Relaxed surfaces of CsBrPb30Se30 (R-3)

Miller indices refer to the conventional cell with roughly a = 24.1 Å, c = 10.6 Å. A slab's termination, or an adsorbate's site, needn't be the most stable one. Unless it was free, the lattice is the bulk crystal's, which may come from another functional.

A (02-21) slab (2 Br, 2 Cs, 60 Pb and 60 Se atoms), relaxed in r2SCAN with the first 54 atoms held:
124
Lattice="15.8407 0 0 -2.9969 15.5546 0 0 0 31.4123" pbc="T T F"
Pb 0.091 15.391 12.559
Se 6.151 0.559 12.716
Se 12.875 14.971 12.713
Pb 9.121 1.146 12.792
Se 12.224 1.789 12.948
Pb 15.095 2.36 13.065
Br 2.462 2.981 13.193
Pb 5.669 3.602 13.321
Se 8.54 4.174 13.438
Pb 11.643 4.817 13.594
Se 14.613 5.404 13.67
Se 4.892 6.546 13.673
Pb 1.835 6.127 13.827
Pb 7.967 7.176 14.016
Se 11.012 7.754 14.17
Pb 14.035 8.385 14.277
Se 1.273 8.942 14.41
Pb 4.308 9.59 14.535
Se 7.364 10.151 14.675
Pb 10.447 10.779 14.829
Se 13.451 11.354 14.9
Pb 0.687 11.99 15.071
Se 3.711 12.449 15.076
Pb 6.781 13.174 15.248
Se 9.774 13.729 15.277
Pb 12.862 14.351 15.522
Se 0.063 14.894 15.66
Pb 3.112 15.526 15.753
Se 9.163 0.579 15.887
Pb 12.189 1.188 16.021
Se 15.226 1.779 16.159
Se 5.502 2.734 16.282
Pb 2.465 2.344 16.399
Pb 8.602 3.572 16.485
Se 11.522 4.108 16.567
Pb 14.657 4.767 16.719
Se 1.644 5.299 16.771
Cs 4.923 5.963 16.974
Se 8.203 6.626 17.177
Pb 11.03 7.158 17.23
Se 14.165 7.817 17.381
Pb 1.245 8.353 17.464
Pb 7.382 9.581 17.549
Se 4.345 9.191 17.667
Se 10.462 10.146 17.79
Pb 13.498 10.737 17.928
Se 0.684 11.346 18.062
Pb 3.738 11.953 18.196
Se 6.787 12.586 18.289
Pb 9.829 13.129 18.426
Se 12.916 13.751 18.672
Pb 0.069 14.306 18.7
Se 3.139 15.03 18.872
Pb 6.163 15.49 18.877
Cs 0.05 0.193 8.211
Pb -1.633 9.702 8.521
Se 1.083 10.239 8.452
Pb 4.385 10.945 8.7
Se 7.24 11.414 8.708
Pb 10.298 12.043 8.944
Se 13.371 12.319 8.867
Pb 0.704 13.019 9.101
Se 3.631 13.596 9.1
Pb 6.828 14.228 9.331
Se 9.72 14.74 9.301
Se 3.182 0.726 9.725
Pb 6.003 1.218 9.892
Se 9.248 1.861 9.933
Pb 12.057 2.433 10.143
Se -0.489 3.074 10.191
Pb 2.4 3.495 10.226
Se 5.575 4.103 10.342
Pb 8.552 4.66 10.556
Se 11.648 5.319 10.588
Pb 14.696 5.809 10.782
Se 1.879 6.552 10.798
Pb 4.851 6.977 10.903
Se 8.022 7.746 11.09
Pb 10.906 8.166 11.307
Se 14.064 9.032 11.334
Pb 1.272 9.392 11.29
Se 4.316 10.129 11.465
Pb 7.374 10.614 11.503
Se 10.396 11.338 11.718
Pb 13.44 11.995 11.852
Se 0.65 12.575 11.949
Pb 3.768 13.096 12.086
Se 6.762 13.769 12.189
Pb 9.911 14.319 12.322
Se 12.228 0.534 19.012
Pb 15.254 1.206 19.195
Se 2.471 1.741 19.278
Pb 5.57 2.457 19.505
Se 8.571 2.97 19.536
Pb 11.671 3.699 19.753
Se 14.693 4.187 19.794
Pb 1.964 4.895 20.069
Se 11.145 6.602 20.13
Pb 14.015 7.308 20.229
Se 4.986 5.388 20.385
Pb 8.099 5.884 20.354
Se 1.337 7.794 20.392
Pb 4.12 8.534 20.49
Br 7.388 8.922 20.747
Pb 10.568 9.721 20.696
Se 13.426 10.188 20.868
Pb 0.745 10.926 20.967
Se 3.656 11.405 21.106
Pb 6.874 12.166 21.188
Se 9.809 12.491 21.257
Pb 12.993 13.185 21.447
Se 0.066 13.67 21.589
Pb 3.227 14.399 21.653
Se 6.16 14.835 21.795
Pb 12.22 0.184 21.907
Se 15.201 0.641 22.134
Pb 2.54 1.343 22.183
Se 5.473 1.776 22.361
Pb 8.771 2.511 22.457
Se 11.623 2.901 22.518
Pb 14.871 3.416 22.59
Se 1.823 4.032 22.789
Pb 5.279 4.56 23.072
Se 8.042 5.15 23.118

A (4-3-11) slab (2 Br, 2 Cs, 60 Pb and 60 Se atoms), relaxed in r2SCAN with the first 53 atoms held:
124
Lattice="15.8407 0 0 -1.9265 22.8075 0 0 0 28.5384" pbc="T T F"
Pb 13.376 7.191 12.135
Se 6.599 0.594 12.321
Pb 13.932 16.852 12.341
Se 7.266 10.379 12.45
Pb 0.745 3.875 12.493
Se 10.339 7.114 12.535
Se 7.826 20.202 12.587
Pb 1.14 13.695 12.711
Pb 3.678 0.731 12.847
Se 10.845 17.16 12.934
Pb 4.188 10.568 12.991
Br 13.379 4.066 13.097
Pb 4.803 20.372 13.204
Pb 7.239 7.402 13.348
Se 13.987 13.78 13.26
Pb 7.851 17.245 13.484
Se 1.165 10.739 13.607
Se 0.579 1.019 13.659
Pb 10.172 4.258 13.702
Se 1.724 20.561 13.745
Se 4.318 7.538 13.873
Pb 10.899 14.088 13.853
Pb 13.382 0.942 14.059
Pb 13.961 10.952 14.167
Se 4.782 17.49 14.187
Se 7.301 4.432 14.259
Se 7.857 14.281 14.379
Pb -1.311 20.752 14.376
Pb 1.183 7.757 14.513
Se 10.302 1.239 14.597
Pb 1.757 17.542 14.643
Se 10.886 11.357 14.758
Pb 4.197 4.653 14.882
Se 11.474 20.949 14.92
Se 14.197 7.863 15.037
Pb 4.808 14.438 14.999
Pb 7.266 1.437 15.17
Pb 7.829 11.247 15.191
Se -1.319 17.777 15.258
Se 1.228 4.789 15.458
Pb 8.39 21.166 15.529
Se 1.754 14.633 15.59
Cs 10.917 8.133 15.676
Se 4.24 1.633 15.762
Pb 11.518 17.908 15.823
Se 4.766 11.477 15.894
Se 5.387 21.296 16.094
Pb 14.005 5.019 16.161
Pb 14.569 14.829 16.182
Se 7.638 8.403 16.315
Pb 1.186 1.828 16.353
Se 8.434 18.124 16.432
Pb 1.797 11.613 16.47
Se 3.515 15.539 8.467
Pb 10.061 21.917 8.465
Pb 13.175 18.675 8.836
Se 7.351 22.087 8.809
Se 9.575 9.243 9.065
Pb 0.781 15.611 9.055
Se 10.394 19.112 9.122
Pb 3.436 12.805 9.231
Se 13.221 15.977 9.608
Pb 6.86 9.391 9.746
Pb 4.127 22.357 9.659
Se 0.624 12.848 9.758
Pb 9.514 6.469 9.887
Pb 7.161 19.42 9.904
Cs 0.042 0.6 9.995
Se 1.357 22.503 10.063
Se 3.487 9.542 10.24
Pb 10.296 16.123 10.305
Se 4.252 19.605 10.324
Se 6.689 6.616 10.442
Pb 13.246 12.948 10.58
Se 7.225 16.272 10.746
Se 9.49 3.35 10.838
Pb 0.737 9.78 10.85
Se 12.627 0.13 10.991
Se 10.381 13.197 10.958
Pb 1.194 19.833 11.026
Pb 3.564 6.795 11.147
Pb 4.245 16.443 11.104
Se 13.333 9.967 11.276
Se 13.919 19.768 11.315
Pb 9.758 0.529 11.489
Pb 6.818 3.537 11.465
Pb 10.357 10.172 11.615
Pb 7.305 13.541 11.622
Se 0.593 6.885 11.698
Se 1.092 16.566 11.765
Se 4.244 13.459 11.902
Se 3.439 3.665 11.97
Pb 10.84 20.103 11.957
Se 10.928 4.885 16.564
Pb 4.923 8.57 16.642
Se 13.968 1.964 16.733
Se 11.637 14.973 16.681
Pb 2.354 21.38 16.81
Se 14.595 11.937 16.905
Pb 7.799 5.256 17.068
Pb 5.319 18.076 17.095
Se -0.739 21.53 17.13
Pb 11.042 2.186 17.24
Pb 8.15 15.129 17.236
Pb 11.629 12.267 17.361
Se 1.589 8.648 17.495
Se 4.883 5.462 17.616
Se 2.301 18.514 17.579
Se 5.434 15.239 17.672
Pb 11.972 21.679 17.711
Pb 14.663 8.651 17.846
Se 7.745 2.447 17.946
Pb -0.863 18.829 17.915
Br 8.53 12.217 18.046
Pb 1.61 5.89 18.179
Se 9.062 21.784 18.328
Pb 5.004 2.583 18.363
Se 12.063 18.892 18.522
Se 14.69 5.972 18.767
Pb 5.882 22.012 18.868
Pb 9.071 19.099 19.031
Se 3.007 22.236 19.484
Se 5.939 19.301 19.826
Pb 3.186 19.514 20.146
